Relaxed structures from a DFT study of these cases:
- a 2-atom Au cluster on hydroxylated α-Al2O3(0001), with 15.3 bridging OH per nm²
- a single Au adatom on hydroxylated α-Al2O3(0001), with 15.3 bridging OH per nm²
- a 3-atom Au cluster on hydroxylated α-Al2O3(0001), with 15.3 bridging OH per nm²
- a 4-atom Au cluster on hydroxylated α-Al2O3(0001), with 15.3 bridging OH per nm²
- a 5-atom Au cluster on hydroxylated α-Al2O3(0001), with 15.3 bridging OH per nm²
- a 6-atom Au cluster on hydroxylated α-Al2O3(0001), with 15.3 bridging OH per nm²

They can include metastable forms and reference structures, such as a clean host or a free molecule. Learned potentials proposed many of the starting structures, and made any amorphous part.

A slab (Al49Au2H21O84), relaxed in r2SCAN+rVV10 with the first 35 atoms held:
156
Lattice="12.5758 0 0 -6.2879 10.891 0 0 0 26" pbc="T T F"
Al 0.001 0 2
Al 8.085 1.556 2
Al 3.594 3.112 2
Al -0.897 4.668 2
Al 7.187 6.224 2
Al 2.696 7.78 2
Al -1.796 9.336 2
O 11.002 0.59 2.137
O 1.299 1.069 2.137
O 3.871 1.453 2.137
O 6.511 2.146 2.137
O 9.383 2.625 2.137
O -0.621 3.009 2.137
O 2.019 3.702 2.137
O 4.892 4.181 2.137
O 7.464 4.565 2.137
O -2.472 5.258 2.137
O 0.401 5.737 2.137
O 2.972 6.121 2.137
O 5.612 6.814 2.137
O -4.091 7.293 2.137
O -1.519 7.677 2.137
O 1.121 8.369 2.137
O 3.994 8.848 2.137
O 6.565 9.233 2.137
O -3.37 9.925 2.137
O -0.498 10.404 2.137
O 2.074 10.788 2.137
Al 5.39 1.038 3.002
Al 0.899 2.594 3.002
Al 8.984 4.149 3.002
Al 4.492 5.705 3.002
Al 0.001 7.261 3.002
Al -4.49 8.817 3.002
Al 3.594 10.373 3.002
Al 2.694 0.52 3.28
Al 10.78 2.075 3.28
Al 6.289 3.632 3.281
Al 1.798 5.187 3.281
Al -2.695 6.741 3.281
Al 5.39 8.298 3.282
Al 0.9 9.854 3.28
O 4.276 0.065 4.28
O 6.788 0.558 4.279
O 9.597 0.932 4.278
O -0.217 1.622 4.278
O 2.298 2.115 4.278
O 5.105 2.487 4.28
O 7.868 3.177 4.28
O 10.381 3.671 4.277
O 0.614 4.045 4.278
O 3.377 4.733 4.28
O 5.891 5.226 4.279
O 8.699 5.601 4.279
O -1.114 6.289 4.28
O 1.399 6.783 4.278
O 4.209 7.156 4.279
O 6.971 7.845 4.281
O -3.092 8.341 4.28
O -0.282 8.713 4.279
O 2.479 9.4 4.281
O 4.992 9.894 4.277
O -4.773 10.268 4.281
Al -1.793 9.335 5.139
Al 6.286 10.89 5.15
Al 8.087 1.555 5.152
Al 3.593 3.113 5.152
Al -0.899 4.667 5.152
Al 7.188 6.222 5.154
Al 2.698 7.777 5.153
Al 5.39 1.039 5.607
Al 0.892 2.6 5.608
Al 8.98 4.149 5.613
Al 4.49 5.704 5.614
Al 0.002 7.258 5.611
Al -4.494 8.818 5.615
Al 3.59 10.372 5.613
O 8.359 0.12 6.463
O 11.184 0.476 6.467
O 1.103 0.965 6.454
O 3.868 1.666 6.468
O 6.694 2.033 6.466
O 9.197 2.518 6.464
O -0.624 3.233 6.461
O 2.205 3.588 6.464
O 4.706 4.07 6.466
O 7.462 4.789 6.464
O -2.29 5.145 6.468
O 0.215 5.63 6.465
O 2.971 6.343 6.463
O 5.797 6.7 6.468
O 8.301 7.189 6.469
O -1.524 7.896 6.458
O 1.305 8.256 6.468
O 3.808 8.742 6.466
O 6.564 9.457 6.463
O -3.179 9.823 6.477
O -0.685 10.298 6.47
Al 2.666 0.532 7.361
Al 10.78 2.073 7.389
Al 6.292 3.628 7.392
Al 1.799 5.184 7.391
Al -2.697 6.733 7.397
Al 5.392 8.296 7.392
Al 0.91 9.851 7.394
Al 12.549 0.018 7.725
Al 8.065 1.576 7.723
Al 3.574 3.132 7.728
Al -0.92 4.686 7.724
Al 7.162 6.243 7.728
Al 2.675 7.797 7.726
Al -1.798 9.321 7.693
O 4.15 0.009 8.623
O 6.926 0.447 8.599
H 4.909 0.633 8.567
O 9.603 1.097 8.567
O -0.424 1.541 8.621
O 2.441 1.994 8.582
H 0.328 2.158 8.646
O 5.115 2.643 8.563
O 7.662 3.095 8.626
O -2.047 3.554 8.607
O 0.621 4.211 8.569
O 3.17 4.649 8.628
O 6.036 5.107 8.607
O 8.704 5.775 8.574
O -1.325 6.208 8.623
O 1.548 6.665 8.608
O 4.216 7.322 8.569
O 6.763 7.765 8.626
O -2.941 8.241 8.604
O -0.271 8.876 8.564
O 2.273 9.321 8.626
O 5.145 9.777 8.613
O -4.755 10.447 8.556
H 8.415 3.708 8.658
H 3.923 5.264 8.66
H -0.573 6.823 8.658
H 7.516 8.378 8.655
H 3.025 9.937 8.659
H -1.664 3.275 9.442
H 6.41 4.827 9.445
H 1.93 6.388 9.444
H 5.527 9.501 9.45
H 7.268 0.183 9.457
H 9.77 1.343 9.477
H 2.695 1.766 9.484
H 5.276 2.854 9.483
H 0.782 4.465 9.477
H 8.872 6.018 9.484
H 4.383 7.572 9.478
H -2.606 7.994 9.47
H -0.119 9.092 9.485
H -4.606 10.657 9.486
Au -2.487 10.74 10.723
Au -2.987 10.551 13.132

A slab (Al49Au2H21O84), relaxed in PBEsol with the first 35 atoms held:
156
Lattice="12.5758 0 0 -6.2879 10.891 0 0 0 26" pbc="T T F"
Al 0.001 0 2
Al 8.085 1.556 2
Al 3.594 3.112 2
Al -0.897 4.668 2
Al 7.187 6.224 2
Al 2.696 7.78 2
Al -1.796 9.336 2
O 11.002 0.59 2.137
O 1.299 1.069 2.137
O 3.871 1.453 2.137
O 6.511 2.146 2.137
O 9.383 2.625 2.137
O -0.621 3.009 2.137
O 2.019 3.702 2.137
O 4.892 4.181 2.137
O 7.464 4.565 2.137
O -2.472 5.258 2.137
O 0.401 5.737 2.137
O 2.972 6.121 2.137
O 5.612 6.814 2.137
O -4.091 7.293 2.137
O -1.519 7.677 2.137
O 1.121 8.369 2.137
O 3.994 8.848 2.137
O 6.565 9.233 2.137
O -3.37 9.925 2.137
O -0.498 10.404 2.137
O 2.074 10.788 2.137
Al 5.39 1.038 3.002
Al 0.899 2.594 3.002
Al 8.984 4.149 3.002
Al 4.492 5.705 3.002
Al 0.001 7.261 3.002
Al -4.49 8.817 3.002
Al 3.594 10.373 3.002
Al 2.694 0.52 3.292
Al 10.78 2.075 3.292
Al 6.289 3.631 3.293
Al 1.797 5.187 3.293
Al -2.695 6.742 3.293
Al 5.39 8.298 3.294
Al 0.9 9.854 3.292
O 4.274 0.067 4.29
O 6.786 0.556 4.288
O 9.6 0.932 4.287
O -0.218 1.623 4.288
O 2.297 2.113 4.288
O 5.107 2.487 4.29
O 7.867 3.179 4.29
O 10.38 3.669 4.287
O 0.616 4.045 4.287
O 3.376 4.735 4.29
O 5.889 5.224 4.289
O 8.701 5.601 4.288
O -1.115 6.292 4.29
O 1.398 6.781 4.288
O 4.211 7.155 4.288
O 6.97 7.847 4.291
O -3.094 8.339 4.29
O -0.28 8.713 4.288
O 2.478 9.402 4.29
O 4.99 9.892 4.287
O -4.77 10.268 4.291
Al 8.088 1.554 5.165
Al 3.593 3.112 5.166
Al -0.899 4.667 5.166
Al 7.188 6.222 5.167
Al 2.698 7.777 5.167
Al -1.793 9.335 5.153
Al 6.286 10.889 5.164
Al 5.391 1.04 5.619
Al 0.891 2.6 5.62
Al 8.979 4.149 5.625
Al 4.489 5.704 5.627
Al 0.002 7.257 5.623
Al -4.494 8.818 5.628
Al 3.59 10.371 5.625
O 8.358 0.121 6.481
O 11.184 0.475 6.487
O 1.102 0.965 6.473
O 3.868 1.665 6.486
O 6.695 2.033 6.484
O 9.197 2.518 6.483
O -0.626 3.234 6.479
O 2.206 3.588 6.483
O 4.705 4.069 6.486
O 7.462 4.79 6.482
O -2.29 5.145 6.487
O 0.214 5.629 6.484
O 2.97 6.344 6.481
O 5.797 6.7 6.487
O 8.301 7.189 6.487
O -1.525 7.896 6.474
O 1.305 8.257 6.487
O 3.808 8.741 6.485
O 6.564 9.458 6.482
O -3.178 9.823 6.498
O -0.685 10.298 6.49
Al 2.666 0.533 7.384
Al 10.78 2.072 7.41
Al 6.292 3.629 7.413
Al 1.798 5.184 7.412
Al -2.697 6.733 7.416
Al 5.392 8.296 7.414
Al 0.91 9.851 7.415
Al 8.065 1.578 7.75
Al -1.8 9.321 7.722
Al 12.549 0.018 7.755
Al 3.572 3.133 7.757
Al -0.922 4.687 7.752
Al 7.16 6.242 7.755
Al 2.674 7.798 7.754
O 6.918 0.445 8.631
H 4.926 0.657 8.59
O 9.605 1.081 8.595
O 2.433 1.992 8.617
O 5.119 2.624 8.587
O 10.522 3.549 8.642
O 0.623 4.195 8.595
O 6.028 5.102 8.64
O 8.707 5.758 8.601
O 1.541 6.661 8.643
O 4.218 7.306 8.598
O -2.945 8.236 8.641
O -0.268 8.86 8.593
O 5.14 9.772 8.649
O -4.75 10.431 8.586
O 4.158 0.018 8.66
O -0.42 1.551 8.653
H 0.345 2.175 8.664
O 7.666 3.104 8.658
H 8.431 3.727 8.678
O 3.174 4.659 8.661
H 3.94 5.283 8.678
O -1.32 6.218 8.655
H -0.552 6.838 8.674
O 6.767 7.773 8.659
H 7.534 8.395 8.675
O 2.277 9.331 8.658
H 3.04 9.957 8.678
H 7.302 0.151 9.474
H 9.774 1.359 9.506
H 2.739 1.728 9.51
H 5.284 2.847 9.515
H -1.621 3.236 9.454
H 0.792 4.473 9.507
H 6.444 4.79 9.461
H 8.873 6.037 9.513
H 1.972 6.349 9.457
H 4.387 7.589 9.508
H -2.541 7.944 9.477
H -0.117 9.112 9.516
H 5.572 9.462 9.463
H -4.584 10.671 9.518
Au -2.472 10.801 10.744
Au -2.907 10.696 13.171

A slab (Al49Au2H21O84), relaxed in rev-vdW-DF2 with the first 35 atoms held:
156
Lattice="12.5758 0 0 -6.2879 10.891 0 0 0 26" pbc="T T F"
Al 0.001 0 2
Al 8.085 1.556 2
Al 3.594 3.112 2
Al -0.897 4.668 2
Al 7.187 6.224 2
Al 2.696 7.78 2
Al -1.796 9.336 2
O 11.002 0.59 2.137
O 1.299 1.069 2.137
O 3.871 1.453 2.137
O 6.511 2.146 2.137
O 9.383 2.625 2.137
O -0.621 3.009 2.137
O 2.019 3.702 2.137
O 4.892 4.181 2.137
O 7.464 4.565 2.137
O -2.472 5.258 2.137
O 0.401 5.737 2.137
O 2.972 6.121 2.137
O 5.612 6.814 2.137
O -4.091 7.293 2.137
O -1.519 7.677 2.137
O 1.121 8.369 2.137
O 3.994 8.848 2.137
O 6.565 9.233 2.137
O -3.37 9.925 2.137
O -0.498 10.404 2.137
O 2.074 10.788 2.137
Al 5.39 1.038 3.002
Al 0.899 2.594 3.002
Al 8.984 4.149 3.002
Al 4.492 5.705 3.002
Al 0.001 7.261 3.002
Al -4.49 8.817 3.002
Al 3.594 10.373 3.002
Al 2.694 0.52 3.299
Al 10.78 2.075 3.3
Al 6.289 3.631 3.301
Al 1.798 5.187 3.301
Al -2.695 6.742 3.301
Al 5.39 8.298 3.302
Al 0.9 9.854 3.3
O 4.274 0.066 4.3
O 6.788 0.556 4.298
O 9.599 0.933 4.297
O -0.219 1.622 4.297
O 2.298 2.113 4.297
O 5.106 2.488 4.3
O 7.866 3.178 4.3
O 10.381 3.669 4.297
O 0.615 4.046 4.298
O 3.376 4.734 4.3
O 5.891 5.224 4.299
O 8.701 5.602 4.299
O -1.116 6.29 4.3
O 1.399 6.78 4.298
O 4.21 7.157 4.298
O 6.969 7.846 4.301
O -3.092 8.338 4.299
O -0.28 8.714 4.298
O 2.477 9.401 4.3
O 4.992 9.891 4.296
O -4.771 10.269 4.301
Al 8.087 1.555 5.18
Al 3.592 3.112 5.18
Al -0.899 4.667 5.18
Al 7.187 6.222 5.182
Al 2.698 7.777 5.181
Al -1.793 9.335 5.167
Al 6.286 10.89 5.178
Al 5.391 1.04 5.636
Al 0.891 2.6 5.637
Al 8.979 4.149 5.642
Al 4.49 5.704 5.643
Al 0.002 7.257 5.64
Al -4.494 8.817 5.644
Al 3.59 10.371 5.642
O 8.358 0.119 6.503
O 11.183 0.477 6.506
O 1.105 0.965 6.493
O 3.867 1.664 6.507
O 6.694 2.035 6.504
O 9.199 2.518 6.504
O -0.626 3.232 6.501
O 2.205 3.59 6.503
O 4.707 4.069 6.506
O 7.461 4.788 6.504
O -2.291 5.146 6.507
O 0.216 5.63 6.505
O 2.969 6.341 6.503
O 5.796 6.702 6.507
O 8.303 7.189 6.508
O -1.525 7.895 6.496
O 1.305 8.258 6.506
O 3.81 8.742 6.506
O 6.562 9.456 6.503
O -3.18 9.824 6.517
O -0.684 10.299 6.511
Al 2.667 0.531 7.411
Al 10.781 2.072 7.438
Al 6.293 3.629 7.441
Al 1.799 5.184 7.44
Al -2.697 6.733 7.443
Al 5.392 8.296 7.442
Al 0.911 9.851 7.442
Al -1.8 9.322 7.748
Al 12.549 0.018 7.779
Al 8.065 1.577 7.776
Al 3.573 3.134 7.782
Al -0.921 4.686 7.778
Al 7.162 6.243 7.781
Al 2.675 7.798 7.78
H 4.921 0.647 8.627
O 9.605 1.082 8.625
O 2.429 1.997 8.642
O 5.118 2.627 8.619
O 0.623 4.196 8.625
O 8.707 5.76 8.632
O 4.218 7.308 8.628
O -0.269 8.862 8.621
O -4.752 10.432 8.614
O 4.154 0.014 8.691
O 6.913 0.45 8.657
O -0.418 1.547 8.684
H 0.343 2.171 8.706
O 7.666 3.101 8.689
O 10.516 3.556 8.667
H 8.429 3.722 8.72
O 3.174 4.656 8.691
O 6.022 5.109 8.665
H 3.937 5.278 8.721
O -1.319 6.215 8.686
O 1.535 6.668 8.668
H -0.554 6.833 8.716
O 6.768 7.77 8.69
O -2.951 8.242 8.666
H 7.532 8.39 8.718
O 2.277 9.327 8.689
O 5.134 9.779 8.674
H 3.037 9.951 8.721
H 7.254 0.185 9.527
H 9.773 1.331 9.544
H 2.697 1.761 9.55
H -1.673 3.273 9.511
H 0.792 4.444 9.545
H 6.392 4.827 9.517
H 1.919 6.386 9.513
H 4.387 7.561 9.546
H -2.591 7.976 9.528
H 5.521 9.499 9.519
H 5.282 2.828 9.551
H 8.873 6.01 9.551
H -0.111 9.081 9.551
H -4.598 10.651 9.551
Au -2.461 10.793 10.814
Au -2.898 10.69 13.268

A slab (Al49Au3H21O84, net moment 1 μB), relaxed in r2SCAN+rVV10 with the first 35 atoms held:
157
Lattice="12.5758 0 0 -6.2879 10.891 0 0 0 26" pbc="T T F"
Al 0.001 0 2
Al 8.085 1.556 2
Al 3.594 3.112 2
Al -0.897 4.668 2
Al 7.187 6.224 2
Al 2.696 7.78 2
Al -1.796 9.336 2
O 11.002 0.59 2.137
O 1.299 1.069 2.137
O 3.871 1.453 2.137
O 6.511 2.146 2.137
O 9.383 2.625 2.137
O -0.621 3.009 2.137
O 2.019 3.702 2.137
O 4.892 4.181 2.137
O 7.464 4.565 2.137
O -2.472 5.258 2.137
O 0.401 5.737 2.137
O 2.972 6.121 2.137
O 5.612 6.814 2.137
O -4.091 7.293 2.137
O -1.519 7.677 2.137
O 1.121 8.369 2.137
O 3.994 8.848 2.137
O 6.565 9.233 2.137
O -3.37 9.925 2.137
O -0.498 10.404 2.137
O 2.074 10.788 2.137
Al 5.39 1.038 3.002
Al 0.899 2.594 3.002
Al 8.984 4.149 3.002
Al 4.492 5.705 3.002
Al 0.001 7.261 3.002
Al -4.49 8.817 3.002
Al 3.594 10.373 3.002
Al 2.695 0.518 3.28
Al 10.782 2.075 3.278
Al 6.288 3.632 3.277
Al 1.797 5.187 3.278
Al -2.693 6.744 3.279
Al 5.39 8.299 3.278
Al 0.898 9.852 3.279
O 4.276 0.065 4.281
O 6.787 0.563 4.279
O 9.599 0.934 4.276
O -0.215 1.62 4.279
O 2.298 2.115 4.276
O 5.107 2.489 4.281
O 7.869 3.176 4.28
O 10.381 3.67 4.279
O 0.614 4.043 4.278
O 3.376 4.733 4.277
O 5.892 5.227 4.278
O 8.697 5.598 4.281
O -1.114 6.287 4.28
O 1.399 6.783 4.277
O 4.206 7.156 4.278
O 6.971 7.844 4.28
O -3.092 8.338 4.278
O -0.285 8.713 4.278
O 2.48 9.4 4.278
O 4.994 9.895 4.276
O -4.775 10.267 4.278
Al 8.089 1.553 5.139
Al 3.591 3.111 5.15
Al -0.895 4.666 5.156
Al 7.186 6.225 5.153
Al 2.693 7.779 5.154
Al -1.795 9.334 5.157
Al -6.285 10.889 5.156
Al 5.388 1.037 5.613
Al 0.895 2.592 5.612
Al 8.985 4.15 5.604
Al 4.484 5.714 5.606
Al -0.003 7.26 5.611
Al -4.492 8.817 5.613
Al 3.597 10.369 5.609
O 8.356 0.115 6.451
O 11.188 0.477 6.466
O 1.116 0.963 6.468
O 3.873 1.679 6.467
O 6.698 2.045 6.482
O 9.197 2.516 6.469
O -0.623 3.231 6.467
O 2.2 3.586 6.469
O 4.696 4.08 6.456
O 7.464 4.778 6.471
O -2.29 5.143 6.469
O 0.213 5.63 6.467
O 2.97 6.343 6.464
O 5.798 6.699 6.467
O 8.299 7.183 6.469
O -1.517 7.901 6.468
O 1.302 8.255 6.467
O 3.809 8.741 6.464
O 6.566 9.453 6.467
O -3.186 9.81 6.471
O -0.682 10.301 6.47
Al 2.699 0.515 7.396
Al 10.793 2.07 7.403
Al 6.258 3.646 7.36
Al 1.796 5.184 7.395
Al -2.688 6.741 7.395
Al 5.391 8.296 7.397
Al 0.897 9.845 7.4
Al 12.558 0.018 7.726
Al 8.085 1.536 7.689
Al 3.567 3.129 7.722
Al -0.917 4.685 7.728
Al 7.17 6.248 7.725
Al 2.673 7.796 7.723
Al -1.817 9.353 7.731
O 9.612 1.097 8.549
H 8.508 3.755 8.549
O 6.946 0.462 8.605
O -0.419 1.54 8.628
O 2.453 1.998 8.615
O 5.128 2.675 8.569
O 7.747 3.132 8.613
O 10.514 3.561 8.599
O 0.621 4.207 8.57
O 3.171 4.651 8.625
O 6.038 5.108 8.588
H 3.916 5.276 8.646
O 8.708 5.754 8.567
O -1.321 6.206 8.629
O 1.542 6.666 8.604
O 4.213 7.322 8.572
O 6.762 7.761 8.63
O -2.946 8.218 8.609
O -0.277 8.888 8.58
O 2.269 9.317 8.619
O 5.136 9.781 8.605
O -4.766 10.432 8.571
O -2.218 10.877 8.63
H 4.828 0.592 8.665
H 0.332 2.157 8.662
H -0.567 6.82 8.66
H 7.511 8.381 8.663
H 3.021 9.93 8.662
H -2.571 7.945 9.45
H 7.291 0.218 9.475
H 9.753 1.186 9.496
H 2.834 1.719 9.451
H 5.23 2.947 9.486
H -1.748 3.283 9.464
H 0.787 4.445 9.482
H 6.315 4.894 9.485
H 8.872 5.982 9.483
H 1.908 6.402 9.451
H 4.365 7.587 9.48
H -0.102 9.144 9.487
H 5.49 9.524 9.46
H -4.602 10.678 9.481
Au 7.532 2.82 10.689
Au 8.38 0.539 11.892
Au 7.182 2.547 13.17

A slab (Al49Au3H21O84, net moment 1 μB), relaxed in r2SCAN+rVV10 with the first 35 atoms held:
157
Lattice="12.5758 0 0 -6.2879 10.891 0 0 0 26" pbc="T T F"
Al 0.001 0 2
Al 8.085 1.556 2
Al 3.594 3.112 2
Al -0.897 4.668 2
Al 7.187 6.224 2
Al 2.696 7.78 2
Al -1.796 9.336 2
O 11.002 0.59 2.137
O 1.299 1.069 2.137
O 3.871 1.453 2.137
O 6.511 2.146 2.137
O 9.383 2.625 2.137
O -0.621 3.009 2.137
O 2.019 3.702 2.137
O 4.892 4.181 2.137
O 7.464 4.565 2.137
O -2.472 5.258 2.137
O 0.401 5.737 2.137
O 2.972 6.121 2.137
O 5.612 6.814 2.137
O -4.091 7.293 2.137
O -1.519 7.677 2.137
O 1.121 8.369 2.137
O 3.994 8.848 2.137
O 6.565 9.233 2.137
O -3.37 9.925 2.137
O -0.498 10.404 2.137
O 2.074 10.788 2.137
Al 5.39 1.038 3.002
Al 0.899 2.594 3.002
Al 8.984 4.149 3.002
Al 4.492 5.705 3.002
Al 0.001 7.261 3.002
Al -4.49 8.817 3.002
Al 3.594 10.373 3.002
Al 2.696 0.518 3.278
Al 10.779 2.074 3.278
Al 6.29 3.63 3.279
Al 1.798 5.188 3.278
Al -2.694 6.743 3.278
Al 5.39 8.298 3.278
Al 0.899 9.855 3.28
O 4.275 0.068 4.282
O 6.789 0.56 4.279
O 9.597 0.933 4.278
O -0.215 1.62 4.279
O 2.298 2.116 4.28
O 5.105 2.487 4.279
O 7.872 3.175 4.281
O 10.385 3.673 4.282
O 0.615 4.044 4.279
O 3.377 4.732 4.279
O 5.893 5.226 4.273
O 8.704 5.598 4.28
O -1.115 6.289 4.28
O 1.397 6.783 4.278
O 4.207 7.156 4.276
O 6.971 7.843 4.276
O -3.09 8.34 4.276
O -0.287 8.713 4.281
O 2.479 9.4 4.28
O 4.992 9.894 4.275
O -4.777 10.269 4.277
Al -0.895 4.671 5.147
Al 7.188 6.219 5.149
Al 6.286 10.888 5.15
Al 8.086 1.554 5.156
Al 3.596 3.113 5.151
Al 2.697 7.778 5.157
Al -1.797 9.338 5.157
Al 5.388 1.039 5.614
Al 0.903 2.591 5.605
Al 8.988 4.148 5.616
Al 4.49 5.706 5.608
Al 0 7.268 5.608
Al -4.494 8.816 5.605
Al 3.587 10.369 5.61
O 8.362 0.123 6.467
O 11.182 0.469 6.469
O 1.106 0.963 6.471
O 3.863 1.681 6.474
O 6.694 2.034 6.471
O 9.203 2.521 6.473
O -0.616 3.213 6.465
O 2.2 3.594 6.473
O 4.713 4.074 6.459
O 7.469 4.784 6.464
O -2.274 5.143 6.489
O 0.214 5.63 6.465
O 2.975 6.351 6.458
O 5.799 6.692 6.462
O 8.296 7.183 6.45
O -1.522 7.893 6.472
O 1.305 8.261 6.467
O 3.809 8.742 6.467
O 6.562 9.448 6.46
O -3.187 9.816 6.46
O -0.69 10.301 6.473
Al 2.687 0.517 7.38
Al 10.781 2.059 7.398
Al 6.296 3.627 7.398
Al 1.814 5.214 7.398
Al -2.712 6.748 7.376
Al 5.391 8.277 7.391
Al 0.9 9.856 7.4
Al 8.065 1.575 7.73
Al 3.587 3.148 7.713
Al -0.869 4.633 7.704
Al 7.173 6.232 7.718
Al 2.682 7.812 7.735
Al -1.82 9.365 7.736
Al 6.251 10.869 7.717
H -0.447 6.838 8.538
O 4.045 0.007 8.625
O 6.93 0.449 8.605
O 9.607 1.105 8.577
O -0.436 1.491 8.642
O 2.395 2.056 8.62
O 5.106 2.654 8.576
O 7.665 3.096 8.63
O -2.004 3.557 8.622
O 0.654 4.335 8.628
O 3.19 4.669 8.606
O 6.05 5.108 8.609
H 3.936 5.29 8.649
O 8.725 5.781 8.572
O -1.218 6.229 8.606
O 1.524 6.703 8.575
O 4.218 7.307 8.561
O 6.767 7.754 8.614
O -2.957 8.224 8.567
H 7.521 8.366 8.637
O -0.279 8.886 8.568
O 2.274 9.331 8.629
O 5.132 9.75 8.607
O -4.768 10.444 8.556
H 4.802 0.618 8.66
H 0.399 1.973 8.655
H 8.409 3.72 8.673
H 3.023 9.949 8.661
H 1.087 3.535 8.939
H 1.741 6.359 9.445
H 7.283 0.175 9.455
H 9.763 1.36 9.487
H 2.772 1.762 9.456
H 5.267 2.924 9.48
H -1.64 3.303 9.475
H 6.421 4.858 9.46
H 8.794 6.067 9.496
H 4.393 7.516 9.479
H -2.838 8.046 9.51
H -0.115 9.06 9.495
H 5.5 9.479 9.452
H -4.581 10.592 9.483
Au -1.521 6.093 10.698
Au -3.746 7.151 11.828
Au -1.825 5.886 13.194

A slab (Al49Au3H21O84, net moment 1 μB), relaxed in r2SCAN+rVV10 with the first 35 atoms held:
157
Lattice="12.5758 0 0 -6.2879 10.891 0 0 0 26" pbc="T T F"
Al 0.001 0 2
Al 8.085 1.556 2
Al 3.594 3.112 2
Al -0.897 4.668 2
Al 7.187 6.224 2
Al 2.696 7.78 2
Al -1.796 9.336 2
O 11.002 0.59 2.137
O 1.299 1.069 2.137
O 3.871 1.453 2.137
O 6.511 2.146 2.137
O 9.383 2.625 2.137
O -0.621 3.009 2.137
O 2.019 3.702 2.137
O 4.892 4.181 2.137
O 7.464 4.565 2.137
O -2.472 5.258 2.137
O 0.401 5.737 2.137
O 2.972 6.121 2.137
O 5.612 6.814 2.137
O -4.091 7.293 2.137
O -1.519 7.677 2.137
O 1.121 8.369 2.137
O 3.994 8.848 2.137
O 6.565 9.233 2.137
O -3.37 9.925 2.137
O -0.498 10.404 2.137
O 2.074 10.788 2.137
Al 5.39 1.038 3.002
Al 0.899 2.594 3.002
Al 8.984 4.149 3.002
Al 4.492 5.705 3.002
Al 0.001 7.261 3.002
Al -4.49 8.817 3.002
Al 3.594 10.373 3.002
Al 2.695 0.519 3.28
Al 10.78 2.075 3.279
Al 6.289 3.629 3.277
Al 1.797 5.187 3.278
Al -2.693 6.743 3.278
Al 5.39 8.3 3.278
Al 0.898 9.854 3.277
O 4.275 0.065 4.28
O 6.789 0.561 4.275
O 9.597 0.933 4.277
O -0.215 1.621 4.281
O 2.297 2.116 4.279
O 5.106 2.489 4.277
O 7.87 3.176 4.279
O 10.383 3.671 4.277
O 0.615 4.044 4.28
O 3.378 4.731 4.277
O 5.89 5.229 4.278
O 8.7 5.601 4.277
O -1.114 6.287 4.279
O 1.399 6.783 4.275
O 4.208 7.155 4.279
O 6.972 7.844 4.279
O -3.093 8.339 4.278
O -0.286 8.712 4.277
O 2.478 9.401 4.275
O 4.994 9.895 4.278
O -4.777 10.267 4.281
Al 3.596 3.111 5.147
Al 7.191 6.222 5.143
Al 2.692 7.78 5.149
Al 0 0 5.157
Al 8.085 1.555 5.155
Al -0.897 4.666 5.155
Al -1.795 9.334 5.156
Al 5.39 1.035 5.609
Al 0.896 2.591 5.614
Al 8.985 4.145 5.61
Al 4.492 5.708 5.606
Al -0.006 7.264 5.608
Al -4.49 8.817 5.608
Al 3.588 10.378 5.608
O 8.36 0.121 6.462
O 11.189 0.474 6.468
O 1.114 0.961 6.472
O 3.869 1.673 6.462
O 6.692 2.033 6.466
O 9.199 2.518 6.467
O -0.617 3.231 6.47
O 2.204 3.592 6.476
O 4.706 4.074 6.463
O 7.461 4.785 6.455
O -2.287 5.141 6.47
O 0.21 5.633 6.462
O 2.966 6.335 6.458
O 5.806 6.713 6.47
O 8.302 7.186 6.471
O -1.521 7.899 6.465
O 1.303 8.254 6.463
O 3.799 8.743 6.452
O 6.567 9.446 6.473
O -3.188 9.811 6.47
O -0.685 10.297 6.465
Al 2.696 0.512 7.4
Al 10.783 2.07 7.398
Al 6.294 3.621 7.4
Al 1.779 5.193 7.379
Al -2.682 6.737 7.4
Al 5.369 8.308 7.371
Al 0.899 9.853 7.393
Al 12.557 0.017 7.734
Al 8.065 1.574 7.726
Al 3.58 3.104 7.707
Al -0.916 4.682 7.729
Al 7.188 6.219 7.697
Al 2.667 7.8 7.719
Al -1.816 9.354 7.726
H 3.979 5.289 8.482
O 4.223 7.327 8.527
O 6.932 0.444 8.602
O 9.604 1.099 8.57
O -0.423 1.536 8.632
O 2.448 2.009 8.613
O 5.112 2.663 8.574
O 7.659 3.095 8.621
O -2.039 3.553 8.612
O 0.637 4.223 8.577
O 3.225 4.673 8.603
O 6.026 5.128 8.565
O 8.713 5.76 8.563
O -1.316 6.207 8.627
O 1.554 6.663 8.601
O 6.834 7.778 8.644
O -2.953 8.224 8.604
H 7.591 8.4 8.629
O -0.277 8.876 8.566
O 2.269 9.319 8.62
O 5.136 9.768 8.587
O -4.765 10.429 8.573
O -2.219 10.876 8.625
H 4.823 0.596 8.661
H 0.331 2.149 8.668
H 8.404 3.717 8.664
H -0.566 6.824 8.656
H 3.02 9.934 8.652
H 7.293 0.178 9.451
H 9.764 1.346 9.481
H 2.809 1.746 9.463
H 5.258 2.908 9.491
H -1.668 3.281 9.455
H 0.78 4.491 9.488
H 6.249 4.928 9.479
H 8.857 5.959 9.489
H 1.886 6.439 9.481
H 4.36 7.437 9.477
H -2.61 7.959 9.462
H -0.103 9.104 9.48
H 5.382 9.524 9.485
H -4.605 10.651 9.491
Au 6.326 7.346 10.766
Au 3.57 5.005 10.87
Au 4.983 6.237 12.595
